Relaxed surfaces of Hf2CN (R-3m)

Miller indices refer to the conventional cell with roughly a = 3.2 Å, c = 15.8 Å. A slab's termination, or an adsorbate's site, needn't be the most stable one. Unless it was free, the lattice is the bulk crystal's, which may come from another functional.

A (10-14) slab with H added as an adsorbate (C8HHf16N8), relaxed in RPBE with the first 16 atoms held:
33
Lattice="6.5467 0 0 0 6.5493 0 0 0 21.9733" pbc="T T F"
C 1.637 4.898 6.247
C 4.91 4.898 6.247
N 1.637 1.646 6.266
N 4.91 1.646 6.266
Hf 0 3.289 6.389
Hf 3.273 3.289 6.389
Hf 0 6.533 6.365
Hf 3.273 6.533 6.365
N 0 3.273 8.511
N 3.273 3.273 8.511
C 0 6.546 8.542
C 3.273 6.546 8.542
Hf 1.637 1.605 8.623
Hf 4.91 1.605 8.623
Hf 1.637 4.945 8.617
Hf 4.91 4.945 8.617
Hf 0.019 0.006 10.866
Hf 3.254 0.006 10.866
C 1.637 1.64 10.939
C 4.91 1.641 10.921
Hf 0.024 3.262 10.886
Hf 3.25 3.262 10.886
N 1.637 4.905 10.917
N 4.91 4.905 10.972
Hf 1.637 1.636 13.129
Hf 4.91 1.639 13.099
Hf 4.91 4.89 13.109
C 3.28 3.273 13.22
C 6.54 3.273 13.22
N 3.29 6.545 13.174
N 6.53 6.545 13.174
Hf 1.637 4.894 13.385
H 1.636 5.154 15.263

A (10-14) slab with H added as an adsorbate (C8HHf16N8), relaxed in RPBE with the first 16 atoms held:
33
Lattice="6.5467 0 0 0 6.5493 0 0 0 21.9733" pbc="T T F"
C 1.637 4.898 6.247
C 4.91 4.898 6.247
N 1.637 1.646 6.266
N 4.91 1.646 6.266
Hf 0 3.289 6.389
Hf 3.273 3.289 6.389
Hf 0 6.533 6.365
Hf 3.273 6.533 6.365
N 0 3.273 8.511
N 3.273 3.273 8.511
C 0 6.546 8.542
C 3.273 6.546 8.542
Hf 1.637 1.605 8.623
Hf 4.91 1.605 8.623
Hf 1.637 4.945 8.617
Hf 4.91 4.945 8.617
Hf 0 0.033 10.843
Hf 3.273 0.03 10.828
Hf 0 3.248 10.844
Hf 3.273 3.235 10.841
C 1.634 1.641 10.928
C 4.913 1.641 10.928
N 1.637 4.911 10.948
N 4.91 4.911 10.948
Hf 1.667 1.616 13.088
Hf 4.88 1.616 13.088
Hf 1.68 4.926 13.051
Hf 4.867 4.926 13.051
C 3.273 3.284 13.236
N 0 6.522 13.223
N 3.273 6.53 13.23
C 0 3.261 13.309
H 0 3.584 14.392
